Relaxed structures from a DFT study of Y on Al's site at the intrinsic stacking fault on (111) in Al (Fm-3m)

They can include metastable forms, forms that only their symmetry keeps from distorting, and reference structures, such as a clean host or a free molecule. Many lattices were held, and may come from another functional. Learned potentials proposed many of the starting structures, and made any amorphous part.

A periodic cell with the fault and a point defect at one site (131 Al and 1 Y atoms), relaxed in r2SCAN:
132
Lattice="8.4618 -4.8854 0 0 9.7708 0 0 0 25.3872" pbc="T T T"
Al 5.639 -3.256 2.266
Al 8.46 -3.256 2.265
Al 4.234 -0.816 2.263
Al 7.05 -0.813 2.266
Al 2.823 1.63 2.265
Al 5.643 1.629 2.266
Al 1.41 4.075 2.263
Al 4.232 4.073 2.266
Al 7.049 4.07 2.263
Al 0 6.512 2.266
Al 2.821 6.512 2.266
Al 1.41 8.954 2.265
Al 5.641 -1.628 4.562
Al 8.46 -1.625 4.558
Al 1.41 0.814 4.564
Al 4.235 0.814 4.558
Al 7.051 0.814 4.566
Al 2.823 3.261 4.558
Al 5.641 3.257 4.562
Al 8.46 3.253 4.558
Al 1.41 5.699 4.562
Al 4.231 5.7 4.566
Al 7.047 5.7 4.558
Al 2.823 8.139 4.558
Al 4.233 -2.439 6.863
Al 7.046 -2.44 6.851
Al 2.829 -0.005 6.86
Al 5.639 -0.003 6.863
Al 4.236 2.446 6.851
Al 7.05 2.446 6.863
Al 1.41 2.453 6.86
Al 0.004 4.885 6.863
Al 2.817 4.885 6.863
Al 5.643 4.882 6.863
Al 8.453 4.88 6.86
Al 1.41 7.322 6.851
Al 8.427 -3.237 9.124
Al 2.855 1.648 9.124
Al 1.41 8.917 9.124
Al 4.219 -0.807 9.189
Al 7.036 -0.803 9.152
Al 5.659 1.636 9.152
Al 8.46 1.609 9.152
Al 1.41 4.058 9.189
Al 4.246 4.082 9.152
Al 7.063 4.078 9.189
Al 2.822 6.495 9.152
Al 5.624 6.522 9.152
Al 5.608 -1.609 11.491
Al 8.371 -1.554 11.5
Al 7.051 0.814 11.495
Al 4.341 0.855 11.5
Al 8.442 3.141 11.5
Al 2.911 3.332 11.5
Al 5.674 3.276 11.491
Al 1.41 5.662 11.491
Al 4.231 5.7 11.495
Al 6.941 5.741 11.5
Al 2.84 8.027 11.5
Y 1.41 0.814 11.603
Al 4.204 -0.799 13.819
Al 1.41 4.04 13.819
Al 7.079 4.087 13.819
Al 5.605 -3.232 13.858
Al 8.373 -3.206 13.949
Al 7.011 -0.795 13.858
Al 2.909 1.68 13.949
Al 5.678 1.654 13.858
Al 4.271 4.09 13.858
Al 0.004 6.47 13.858
Al 2.817 6.47 13.858
Al 1.41 8.854 13.949
Al 2.839 -1.639 16.173
Al 5.637 -1.626 16.169
Al 1.41 0.814 16.209
Al 4.249 0.804 16.173
Al 7.051 0.814 16.178
Al 8.444 3.246 16.173
Al 0 3.278 16.173
Al 2.821 3.278 16.173
Al 5.646 3.26 16.169
Al 1.41 5.694 16.169
Al 4.231 5.7 16.178
Al 7.033 5.689 16.173
Al 4.239 -2.447 18.478
Al 7.049 -2.441 18.46
Al 2.832 -0.006 18.468
Al 5.648 -0.005 18.478
Al 4.233 2.444 18.46
Al 7.044 2.439 18.478
Al 1.41 2.455 18.468
Al 0 4.894 18.478
Al 2.82 4.894 18.478
Al 5.634 4.881 18.478
Al 8.451 4.879 18.468
Al 1.41 7.325 18.46
Al 5.643 -3.256 20.77
Al 8.459 -3.255 20.763
Al 4.236 -0.817 20.774
Al 7.052 -0.816 20.77
Al 2.824 1.63 20.763
Al 5.639 1.629 20.77
Al 1.41 4.077 20.774
Al 4.23 4.069 20.77
Al 7.047 4.068 20.774
Al 0.002 6.515 20.77
Al 2.819 6.515 20.77
Al 1.41 8.953 20.763
Al 7.051 -4.071 23.066
Al 2.821 -1.629 23.066
Al 5.642 -1.629 23.062
Al 1.41 0.814 23.061
Al 4.232 0.814 23.066
Al 7.051 0.814 23.059
Al -0.001 3.257 23.066
Al 2.821 3.257 23.066
Al 5.64 3.256 23.062
Al 1.41 5.701 23.062
Al 4.231 5.7 23.059
Al 0 8.142 23.066
Al 4.232 -2.442 25.356
Al 7.05 -2.442 25.361
Al 2.823 -0.001 25.358
Al 5.641 -0.001 25.356
Al 1.41 2.445 25.358
Al 4.233 2.444 25.361
Al 7.051 2.443 25.356
Al 0.001 4.886 25.356
Al 2.82 4.886 25.356
Al 5.641 4.885 25.356
Al 8.459 4.884 25.358
Al 1.41 7.326 25.361

A periodic cell with the fault and a point defect at one site (131 Al and 1 Y atoms), relaxed in r2SCAN:
132
Lattice="8.4618 -4.8854 0 0 9.7708 0 0 0 25.3872" pbc="T T T"
Al 5.641 -3.257 2.259
Al 8.457 -3.257 2.254
Al 4.233 -0.818 2.254
Al 7.052 -0.814 2.257
Al 2.821 1.628 2.259
Al 5.646 1.628 2.254
Al 1.408 4.075 2.254
Al 4.233 4.075 2.254
Al 7.051 4.071 2.257
Al 0 6.514 2.259
Al 2.821 6.514 2.257
Al 1.408 8.953 2.254
Al 8.459 -1.627 4.548
Al 5.644 3.259 4.548
Al 2.821 8.139 4.548
Al 5.646 -1.627 4.554
Al 1.401 0.809 4.551
Al 4.24 0.809 4.551
Al 7.053 0.809 4.554
Al 2.821 3.268 4.551
Al 8.456 3.259 4.554
Al 1.414 5.703 4.554
Al 4.227 5.703 4.554
Al 7.05 5.694 4.554
Al 2.821 -0.04 6.823
Al 1.376 2.462 6.823
Al 4.265 2.462 6.823
Al 7.041 -2.441 6.856
Al 0 0 6.874
Al 5.641 0 6.874
Al 8.455 0.009 6.856
Al 7.062 2.444 6.856
Al 2.821 4.885 6.874
Al 5.648 4.894 6.856
Al 1.406 7.318 6.856
Al 4.235 7.318 6.856
Al 5.641 -3.257 9.181
Al 8.357 -3.27 9.185
Al 4.295 -0.898 9.185
Al 7.062 -0.82 9.18
Al 5.746 1.615 9.185
Al 7.041 4.065 9.18
Al 1.37 4.169 9.185
Al 4.272 4.169 9.185
Al 0 6.514 9.181
Al 2.821 6.525 9.18
Al 1.346 8.873 9.185
Y 2.821 1.628 9.281
Al 2.821 -1.603 11.503
Al 5.674 -1.647 11.53
Al 7.084 0.795 11.53
Al 0.022 3.244 11.503
Al 5.619 3.244 11.503
Al 8.429 3.238 11.53
Al 1.411 5.738 11.53
Al 4.231 5.738 11.53
Al 7.019 5.68 11.53
Al 1.327 0.766 11.624
Al 4.314 0.766 11.624
Al 2.821 3.353 11.624
Al 5.641 -3.257 13.862
Al 8.443 -3.25 13.86
Al 4.234 -0.834 13.86
Al 7.052 -0.814 13.858
Al 2.821 1.628 13.899
Al 5.66 1.636 13.86
Al 1.395 4.084 13.86
Al 4.246 4.084 13.86
Al 7.051 4.071 13.858
Al 0 6.514 13.862
Al 2.821 6.514 13.858
Al 1.407 8.937 13.86
Al 5.648 -1.632 16.175
Al 8.458 -1.626 16.166
Al 1.398 0.807 16.168
Al 4.243 0.807 16.168
Al 7.058 0.81 16.175
Al 2.821 3.271 16.168
Al 5.645 3.259 16.166
Al 8.455 3.253 16.175
Al 1.411 5.707 16.175
Al 4.23 5.707 16.175
Al 7.045 5.695 16.175
Al 2.821 8.138 16.166
Al 4.23 -2.443 18.462
Al 7.052 -2.442 18.462
Al 2.821 -0.003 18.456
Al 5.646 -0.003 18.465
Al 1.408 2.444 18.456
Al 4.233 2.444 18.456
Al 7.051 2.444 18.462
Al -0.001 4.884 18.462
Al 2.821 4.891 18.465
Al 5.642 4.884 18.462
Al 8.457 4.883 18.465
Al 1.412 7.328 18.462
Al 5.641 -3.257 20.757
Al 1.41 -0.815 20.762
Al 4.231 -0.815 20.762
Al 7.053 -0.815 20.758
Al 0 1.629 20.762
Al 2.821 1.628 20.759
Al 5.642 1.629 20.762
Al 1.41 4.071 20.762
Al 4.231 4.071 20.762
Al 7.05 4.07 20.758
Al 0 6.514 20.757
Al 2.821 6.516 20.758
Al 7.051 -4.071 23.05
Al 5.641 -1.628 23.05
Al 8.46 -1.627 23.054
Al 1.408 0.813 23.053
Al 4.233 0.813 23.053
Al 7.051 0.814 23.05
Al 2.821 3.26 23.053
Al 5.643 3.258 23.054
Al 1.41 5.7 23.05
Al 4.231 5.7 23.05
Al 0 8.142 23.05
Al 2.821 8.14 23.054
Al 7.05 -2.442 25.348
Al 2.821 -0.002 25.348
Al 5.643 -0.001 25.347
Al 8.46 0.001 25.348
Al 1.408 2.444 25.348
Al 4.233 2.444 25.348
Al 7.053 2.443 25.348
Al 2.821 4.888 25.347
Al 5.643 4.887 25.348
Al 8.46 4.884 25.347
Al 1.41 7.326 25.348
Al 4.231 7.326 25.348

A periodic cell with the fault and a point defect at one site (131 Al and 1 Y atoms), relaxed in r2SCAN:
132
Lattice="8.4618 -4.8854 0 0 9.7708 0 0 0 25.3872" pbc="T T T"
Al 5.632 -3.252 2.238
Al 1.424 -0.822 2.232
Al 0 1.644 2.232
Al 2.829 1.634 2.238
Al 7.038 4.063 2.232
Al 0 6.504 2.238
Al 4.232 -0.819 2.252
Al 7.055 -0.811 2.252
Al 5.637 1.63 2.252
Al 1.407 4.074 2.252
Al 4.23 4.067 2.252
Al 2.825 6.515 2.252
Al 7.005 -4.045 4.486
Al 1.456 0.841 4.486
Al 0 8.089 4.486
Al 2.81 -1.623 4.577
Al 5.629 -1.616 4.552
Al 4.248 0.819 4.552
Al 7.047 0.797 4.552
Al 0 3.245 4.577
Al 2.833 3.269 4.552
Al 5.652 3.263 4.577
Al 1.415 5.683 4.552
Al 4.214 5.704 4.552
Al 4.231 -2.443 6.892
Al 7.002 -2.354 6.893
Y 0 0 6.89
Al 2.922 -0.001 6.893
Al 5.641 0 6.896
Al 4.23 2.442 6.892
Al 7 2.355 6.893
Al 1.46 2.531 6.893
Al 0 4.886 6.892
Al 2.821 4.885 6.896
Al 5.54 4.884 6.893
Al 1.462 7.241 6.893
Al 5.656 -3.266 9.201
Al 4.251 -0.821 9.225
Al 7.047 -0.794 9.225
Al 2.805 1.62 9.201
Al 5.626 1.615 9.225
Al 1.415 4.092 9.225
Al 4.211 4.065 9.225
Al 0 6.531 9.201
Al 2.836 6.5 9.225
Al 1.459 -0.843 9.296
Al 0 1.685 9.296
Al 7.002 4.043 9.296
Al 5.638 -1.627 11.536
Al 4.234 0.816 11.536
Al 7.052 0.81 11.536
Al 2.824 3.259 11.536
Al 1.41 5.696 11.536
Al 4.228 5.702 11.536
Al 7.041 -4.065 11.553
Al 2.83 -1.634 11.551
Al 1.421 0.821 11.553
Al 0 3.268 11.551
Al 5.632 3.252 11.551
Al 0 8.13 11.553
Al 5.635 -3.253 13.857
Al 1.417 -0.818 13.857
Al 4.237 -0.815 13.863
Al 7.049 -0.809 13.863
Al 0 1.636 13.857
Al 2.827 1.632 13.857
Al 5.638 1.623 13.863
Al 1.413 4.077 13.863
Al 4.225 4.071 13.863
Al 7.045 4.067 13.857
Al 0 6.507 13.857
Al 2.824 6.509 13.863
Al 7.049 -4.07 16.156
Al 2.824 -1.631 16.165
Al 5.64 -1.629 16.162
Al 1.413 0.816 16.156
Al 4.231 0.815 16.162
Al 7.052 0.814 16.162
Al 0 3.261 16.165
Al 2.821 3.257 16.162
Al 5.637 3.255 16.165
Al 1.41 5.699 16.162
Al 4.231 5.7 16.162
Al 0 8.139 16.156
Al 4.231 -2.443 18.449
Al 5.641 0 18.449
Al 4.231 2.443 18.449
Al 0 4.885 18.449
Al 2.821 4.885 18.449
Al 7.051 -2.442 18.453
Al 0 0 18.452
Al 2.822 0 18.453
Al 1.411 2.443 18.453
Al 7.051 2.442 18.453
Al 5.64 4.886 18.453
Al 1.411 7.327 18.453
Al 5.639 -3.255 20.748
Al 1.413 -0.816 20.748
Al 4.23 -0.814 20.745
Al 7.052 -0.815 20.745
Al 0 1.632 20.748
Al 2.823 1.63 20.748
Al 5.641 1.629 20.745
Al 1.41 4.071 20.745
Al 4.231 4.071 20.745
Al 7.048 4.069 20.748
Al 0 6.511 20.748
Al 2.82 6.514 20.745
Al 7.048 -4.069 23.04
Al 2.823 -1.63 23.04
Al 5.64 -1.627 23.039
Al 1.414 0.816 23.04
Al 4.233 0.815 23.039
Al 7.051 0.813 23.039
Al 0 3.259 23.04
Al 2.822 3.258 23.039
Al 5.639 3.256 23.04
Al 1.411 5.698 23.039
Al 4.229 5.7 23.039
Al 0 8.138 23.04
Al 4.23 -2.442 25.336
Al 7.047 -2.437 25.333
Al 0 0 25.331
Al 2.827 0.001 25.333
Al 5.641 0 25.342
Al 1.415 2.448 25.333
Al 4.232 2.443 25.336
Al 7.049 2.436 25.333
Al 0 4.884 25.336
Al 2.821 4.885 25.342
Al 5.634 4.886 25.333
Al 1.413 7.322 25.333

A periodic cell with the fault and a point defect at one site (131 Al and 1 Y atoms), relaxed in r2SCAN:
132
Lattice="8.4618 -4.8854 0 0 9.7708 0 0 0 25.3872" pbc="T T T"
Al 5.641 -3.257 2.281
Al 8.362 -3.257 2.282
Al 4.28 -0.901 2.282
Al 7.052 -0.814 2.281
Y 2.821 1.628 2.274
Al 5.741 1.629 2.282
Al 7.051 4.071 2.281
Al 1.36 4.157 2.282
Al 4.281 4.157 2.282
Al 0 6.514 2.281
Al 2.821 6.514 2.281
Al 1.361 8.87 2.282
Al 2.821 -1.617 4.595
Al 5.654 -1.641 4.618
Al 7.069 0.809 4.618
Al 8.449 3.244 4.618
Al 0.01 3.251 4.595
Al 5.631 3.251 4.595
Al 1.406 5.717 4.618
Al 4.236 5.717 4.618
Al 7.034 5.695 4.618
Al 1.362 0.786 4.68
Al 4.279 0.786 4.68
Al 2.821 3.313 4.68
Al 7.05 -2.439 6.922
Al 2.821 -0.015 6.939
Al 5.649 -0.005 6.936
Al 8.458 -0.001 6.922
Al 7.053 2.447 6.922
Al 1.397 2.45 6.939
Al 4.244 2.45 6.939
Al 2.821 4.895 6.936
Al 5.645 4.884 6.922
Al 8.454 4.881 6.936
Al 1.413 7.325 6.922
Al 4.228 7.325 6.922
Al 5.641 -3.257 9.215
Al 8.456 -3.259 9.223
Al 4.236 -0.819 9.223
Al 7.054 -0.816 9.222
Al 2.821 1.628 9.226
Al 5.647 1.626 9.223
Al 1.409 4.078 9.223
Al 4.232 4.078 9.223
Al 7.049 4.07 9.222
Al 0 6.514 9.215
Al 2.821 6.517 9.222
Al 1.405 8.952 9.223
Al 5.644 -1.63 11.524
Al 8.46 -1.627 11.526
Al 1.405 0.811 11.524
Al 4.236 0.811 11.524
Al 7.054 0.813 11.524
Al 2.821 3.263 11.524
Al 5.643 3.258 11.526
Al 8.459 3.256 11.524
Al 1.41 5.702 11.524
Al 4.231 5.702 11.524
Al 7.049 5.698 11.524
Al 2.821 8.14 11.526
Al 5.641 -3.257 13.836
Al 8.461 -3.255 13.84
Al 4.23 -0.816 13.84
Al 7.05 -0.813 13.835
Al 2.821 1.628 13.841
Al 5.642 1.63 13.84
Al 1.408 4.071 13.84
Al 4.233 4.071 13.84
Al 7.053 4.072 13.835
Al 0 6.514 13.836
Al 2.821 6.512 13.835
Al 1.411 8.955 13.84
Al 7.052 -4.071 16.137
Al 5.641 -1.628 16.137
Al 8.458 -1.626 16.139
Al 1.407 0.812 16.141
Al 4.234 0.812 16.141
Al 7.051 0.814 16.137
Al 2.821 3.26 16.141
Al 5.645 3.259 16.139
Al 1.411 5.699 16.137
Al 4.23 5.699 16.137
Al 0 8.143 16.137
Al 2.821 8.138 16.139
Al 7.049 -2.442 18.427
Al 2.821 -0.006 18.429
Al 5.644 -0.001 18.428
Al 8.46 0.002 18.427
Al 1.405 2.445 18.429
Al 4.236 2.445 18.429
Al 7.054 2.443 18.427
Al 2.821 4.888 18.428
Al 5.643 4.887 18.427
Al 8.459 4.884 18.428
Al 1.41 7.326 18.427
Al 4.232 7.326 18.427
Al 5.641 -3.257 20.734
Al 8.454 -3.255 20.723
Al 4.233 -0.822 20.723
Al 7.05 -0.813 20.726
Al 2.821 1.628 20.721
Al 5.649 1.631 20.723
Al 1.404 4.077 20.723
Al 4.237 4.077 20.723
Al 7.053 4.072 20.726
Al 0 6.514 20.734
Al 2.821 6.512 20.726
Al 1.408 8.949 20.723
Al 5.645 -1.627 23.028
Al 8.452 -1.623 23.012
Al 1.397 0.806 23.009
Al 4.244 0.806 23.009
Al 7.053 0.81 23.028
Al 2.821 3.273 23.009
Al 5.651 3.263 23.012
Al 8.458 3.258 23.028
Al 1.413 5.703 23.028
Al 4.228 5.703 23.028
Al 7.05 5.695 23.028
Al 2.821 8.131 23.012
Al 7.034 -2.437 25.329
Al 2.821 -0.058 25.262
Al 8.448 0.012 25.329
Al 7.069 2.449 25.329
Al 1.36 2.472 25.262
Al 4.281 2.472 25.262
Al 5.655 4.898 25.329
Al 1.407 7.31 25.329
Al 4.235 7.31 25.329
Al 0.01 0.006 25.353
Al 5.631 0.006 25.353
Al 2.821 4.874 25.353

A periodic cell with the fault and a point defect at one site (131 Al and 1 Y atoms), relaxed in r2SCAN:
132
Lattice="8.4618 -4.8854 0 0 9.7708 0 0 0 25.3872" pbc="T T T"
Al 5.649 -3.261 2.294
Al 4.249 -0.819 2.315
Al 7.047 -0.796 2.315
Al 2.813 1.624 2.294
Al 5.628 1.615 2.315
Al 1.415 4.089 2.315
Al 4.213 4.066 2.315
Al 0 6.522 2.294
Al 2.834 6.501 2.315
Al 1.462 -0.844 2.379
Al 0 1.688 2.379
Al 7 4.041 2.379
Al 7.038 -4.063 4.633
Al 2.83 -1.634 4.63
Al 5.637 -1.63 4.615
Al 1.424 0.822 4.633
Al 4.232 0.819 4.615
Al 7.055 0.811 4.615
Al 0 3.268 4.63
Al 2.825 3.256 4.615
Al 5.632 3.251 4.63
Al 1.407 5.696 4.615
Al 4.23 5.704 4.615
Al 0 8.127 4.633
Al 4.232 -2.443 6.921
Al 7.05 -2.436 6.923
Al 0 0 6.925
Al 2.827 -0.002 6.923
Al 5.641 0 6.915
Al 1.412 2.449 6.923
Al 4.23 2.442 6.921
Al 7.047 2.438 6.923
Al 0 4.887 6.921
Al 2.821 4.885 6.915
Al 5.635 4.883 6.923
Al 1.415 7.323 6.923
Al 5.64 -3.256 9.211
Al 1.415 -0.817 9.211
Al 4.233 -0.814 9.212
Al 7.051 -0.812 9.212
Al 0 1.634 9.211
Al 2.822 1.629 9.211
Al 5.64 1.627 9.212
Al 1.411 4.073 9.212
Al 4.229 4.071 9.212
Al 7.047 4.068 9.211
Al 0 6.512 9.211
Al 2.822 6.512 9.212
Al 7.049 -4.07 11.513
Al 2.823 -1.63 11.513
Al 5.643 -1.628 11.514
Al 1.413 0.816 11.513
Al 4.23 0.813 11.514
Al 7.05 0.815 11.514
Al 0 3.259 11.513
Al 2.819 3.257 11.514
Al 5.639 3.256 11.513
Al 1.411 5.701 11.514
Al 4.231 5.698 11.514
Al 0 8.139 11.513
Al 5.639 -3.256 13.825
Al 1.413 -0.816 13.825
Al 4.23 -0.813 13.824
Al 7.05 -0.815 13.824
Al 0 1.632 13.825
Al 2.823 1.63 13.825
Al 5.643 1.628 13.824
Al 1.411 4.07 13.824
Al 4.231 4.073 13.824
Al 7.049 4.07 13.825
Al 0 6.512 13.825
Al 2.819 6.514 13.824
Al 7.047 -4.068 16.127
Al 2.822 -1.629 16.127
Al 5.64 -1.627 16.126
Al 1.415 0.817 16.127
Al 4.233 0.814 16.126
Al 7.051 0.812 16.126
Al 0 3.259 16.127
Al 2.822 3.259 16.126
Al 5.64 3.256 16.127
Al 1.411 5.698 16.126
Al 4.229 5.7 16.126
Al 0 8.137 16.127
Al 4.23 -2.442 18.417
Al 7.047 -2.438 18.415
Al 0 0 18.413
Al 2.827 0.002 18.415
Al 5.641 0 18.423
Al 1.415 2.447 18.415
Al 4.232 2.443 18.417
Al 7.05 2.436 18.415
Al 0 4.884 18.417
Al 2.821 4.885 18.423
Al 5.635 4.887 18.415
Al 1.412 7.322 18.415
Al 5.632 -3.251 20.708
Al 1.424 -0.822 20.705
Al 4.232 -0.819 20.723
Al 7.055 -0.811 20.723
Al 0 1.644 20.705
Al 2.83 1.634 20.708
Al 5.637 1.63 20.723
Al 1.407 4.075 20.723
Al 4.23 4.067 20.723
Al 7.038 4.063 20.705
Al 0 6.503 20.708
Al 2.825 6.515 20.723
Al 7 -4.041 22.959
Al 2.813 -1.624 23.043
Al 5.628 -1.615 23.023
Al 1.462 0.844 22.959
Al 4.249 0.819 23.023
Al 7.047 0.796 23.023
Al 0 3.248 23.043
Al 2.834 3.27 23.023
Al 5.649 3.261 23.043
Al 1.415 5.682 23.023
Al 4.213 5.704 23.023
Al 0 8.083 22.959
Al 4.231 -2.443 25.363
Al 7.002 -2.357 25.363
Y 0 0 25.363
Al 2.92 0 25.363
Al 5.641 0 25.363
Al 4.231 2.443 25.363
Al 7.002 2.357 25.363
Al 1.46 2.529 25.363
Al 0 4.885 25.363
Al 2.821 4.885 25.363
Al 5.542 4.885 25.363
Al 1.46 7.242 25.363
